Relaxed structures from a DFT study of these cases:
- HfCl4 adsorbed on bare TiC(100)
- the reaction HfCl4 → HfCl3* + Cl* on bare TiC(100)

They can include metastable forms and reference structures, such as a clean host or a free molecule. Learned potentials proposed many of the starting structures, and made any amorphous part.

A slab (C52Cl4HfTi52), relaxed in r2SCAN+rVV10 with the first 52 atoms held:
109
Lattice="11.0156 0 0 0 11.0156 0 0 0 25" pbc="T T F"
C 0 0 6
Ti 2.118 0.424 6
C 4.237 0.847 6
Ti 6.355 1.271 6
C 8.474 1.695 6
Ti 10.592 2.118 6
C 1.695 2.542 6
Ti 3.813 2.966 6
C 5.932 3.389 6
Ti 8.05 3.813 6
C 10.168 4.237 6
Ti 1.271 4.66 6
C 3.389 5.084 6
Ti 5.508 5.508 6
C 7.626 5.932 6
Ti 9.745 6.355 6
C 0.847 6.779 6
Ti 2.966 7.203 6
C 5.084 7.626 6
Ti 7.203 8.05 6
C 9.321 8.474 6
Ti 0.424 8.897 6
C 2.542 9.321 6
Ti 4.66 9.745 6
C 6.779 10.168 6
Ti 8.897 10.592 6
Ti 0 0 8.16
C 2.118 0.424 8.16
Ti 4.237 0.847 8.16
C 6.355 1.271 8.16
Ti 8.474 1.695 8.16
C 10.592 2.118 8.16
Ti 1.695 2.542 8.16
C 3.813 2.966 8.16
Ti 5.932 3.389 8.16
C 8.05 3.813 8.16
Ti 10.168 4.237 8.16
C 1.271 4.66 8.16
Ti 3.389 5.084 8.16
C 5.508 5.508 8.16
Ti 7.626 5.932 8.16
C 9.745 6.355 8.16
Ti 0.847 6.779 8.16
C 2.966 7.203 8.16
Ti 5.084 7.626 8.16
C 7.203 8.05 8.16
Ti 9.321 8.474 8.16
C 0.424 8.897 8.16
Ti 2.542 9.321 8.16
C 4.66 9.745 8.16
Ti 6.779 10.168 8.16
C 8.897 10.592 8.16
Ti 2.11 0.414 10.318
C 4.239 0.849 10.311
Ti 6.353 1.272 10.289
C 8.472 1.697 10.311
Ti 10.592 2.118 10.294
C 1.694 2.546 10.311
Ti 3.814 2.968 10.289
C 5.932 3.39 10.311
Ti 8.049 3.811 10.289
C 10.169 4.233 10.311
Ti 1.272 4.661 10.294
C 3.391 5.082 10.311
Ti 5.51 5.506 10.289
C 7.624 5.93 10.311
Ti 9.753 6.365 10.318
C 0.845 6.789 10.342
Ti 2.955 7.211 10.318
C 5.088 7.627 10.311
Ti 7.203 8.05 10.294
C 9.331 8.476 10.342
Ti 0.424 8.898 10.327
C 2.532 9.318 10.342
Ti 4.66 9.745 10.294
C 6.776 10.167 10.311
Ti 8.907 10.584 10.318
C 0.002 11.005 10.342
Ti 4.241 0.862 12.387
Ti 8.459 1.699 12.387
Ti 1.705 2.551 12.387
Ti 5.932 3.389 12.393
Ti 10.158 4.228 12.387
Ti 3.404 5.08 12.387
Ti 7.622 5.918 12.387
Ti 5.094 7.616 12.387
Ti 6.77 10.178 12.387
Ti 11.001 0.072 12.481
C 2.144 0.458 12.469
C 6.353 1.277 12.489
C 10.586 2.135 12.478
C 3.819 2.968 12.488
C 8.043 3.811 12.488
C 1.276 4.644 12.478
C 5.51 5.502 12.489
C 9.718 6.321 12.469
Ti 0.862 6.707 12.48
C 3 7.176 12.469
C 7.186 8.044 12.478
Ti 9.249 8.459 12.48
Ti 2.614 9.335 12.481
C 4.677 9.75 12.478
C 8.863 10.618 12.469
C 0.424 8.897 12.687
Hf 0.424 8.897 14.779
Cl 10.972 0.238 15.131
Cl 0.887 6.541 15.131
Cl 9.084 8.428 15.131
Cl 2.78 9.362 15.131

A slab (C52Cl4HfTi52), relaxed in r2SCAN+rVV10 with the first 52 atoms held:
109
Lattice="11.0156 0 0 0 11.0156 0 0 0 25" pbc="T T F"
C 0 0 6
Ti 2.118 0.424 6
C 4.237 0.847 6
Ti 6.355 1.271 6
C 8.474 1.695 6
Ti 10.592 2.118 6
C 1.695 2.542 6
Ti 3.813 2.966 6
C 5.932 3.389 6
Ti 8.05 3.813 6
C 10.168 4.237 6
Ti 1.271 4.66 6
C 3.389 5.084 6
Ti 5.508 5.508 6
C 7.626 5.932 6
Ti 9.745 6.355 6
C 0.847 6.779 6
Ti 2.966 7.203 6
C 5.084 7.626 6
Ti 7.203 8.05 6
C 9.321 8.474 6
Ti 0.424 8.897 6
C 2.542 9.321 6
Ti 4.66 9.745 6
C 6.779 10.168 6
Ti 8.897 10.592 6
Ti 0 0 8.16
C 2.118 0.424 8.16
Ti 4.237 0.847 8.16
C 6.355 1.271 8.16
Ti 8.474 1.695 8.16
C 10.592 2.118 8.16
Ti 1.695 2.542 8.16
C 3.813 2.966 8.16
Ti 5.932 3.389 8.16
C 8.05 3.813 8.16
Ti 10.168 4.237 8.16
C 1.271 4.66 8.16
Ti 3.389 5.084 8.16
C 5.508 5.508 8.16
Ti 7.626 5.932 8.16
C 9.745 6.355 8.16
Ti 0.847 6.779 8.16
C 2.966 7.203 8.16
Ti 5.084 7.626 8.16
C 7.203 8.05 8.16
Ti 9.321 8.474 8.16
C 0.424 8.897 8.16
Ti 2.542 9.321 8.16
C 4.66 9.745 8.16
Ti 6.779 10.168 8.16
C 8.897 10.592 8.16
Ti 2.11 0.414 10.318
C 4.239 0.849 10.311
Ti 6.353 1.272 10.289
C 8.472 1.697 10.311
Ti 10.591 2.118 10.294
C 1.694 2.546 10.311
Ti 3.814 2.968 10.289
C 5.932 3.389 10.311
Ti 8.049 3.811 10.289
C 10.169 4.233 10.311
Ti 1.272 4.661 10.294
C 3.391 5.082 10.311
Ti 5.51 5.507 10.289
C 7.624 5.93 10.311
Ti 9.753 6.365 10.318
C 0.845 6.789 10.342
Ti 2.956 7.211 10.318
C 5.087 7.627 10.311
Ti 7.203 8.049 10.294
C 9.331 8.476 10.342
Ti 0.424 8.897 10.326
C 2.532 9.319 10.342
Ti 4.66 9.745 10.294
C 6.775 10.168 10.311
Ti 8.907 10.584 10.318
C 0.002 11.005 10.342
Ti 4.241 0.862 12.387
Ti 8.46 1.699 12.387
Ti 1.705 2.551 12.387
Ti 5.932 3.389 12.393
Ti 10.158 4.228 12.387
Ti 3.404 5.08 12.387
Ti 7.622 5.917 12.387
Ti 5.093 7.616 12.387
Ti 6.769 10.178 12.387
Ti 11.001 0.072 12.48
C 2.144 0.457 12.469
C 6.353 1.277 12.488
C 10.587 2.135 12.478
C 3.819 2.968 12.489
C 8.044 3.811 12.489
C 1.276 4.644 12.478
C 5.51 5.502 12.488
C 9.719 6.321 12.469
Ti 0.862 6.707 12.48
C 3 7.176 12.469
C 7.186 8.044 12.478
Ti 9.249 8.459 12.481
Ti 2.614 9.336 12.48
C 4.677 9.75 12.478
C 8.863 10.618 12.469
C 0.424 8.898 12.687
Hf 0.424 8.897 14.779
Cl 10.973 0.237 15.132
Cl 0.889 6.541 15.131
Cl 9.083 8.431 15.13
Cl 2.78 9.364 15.13
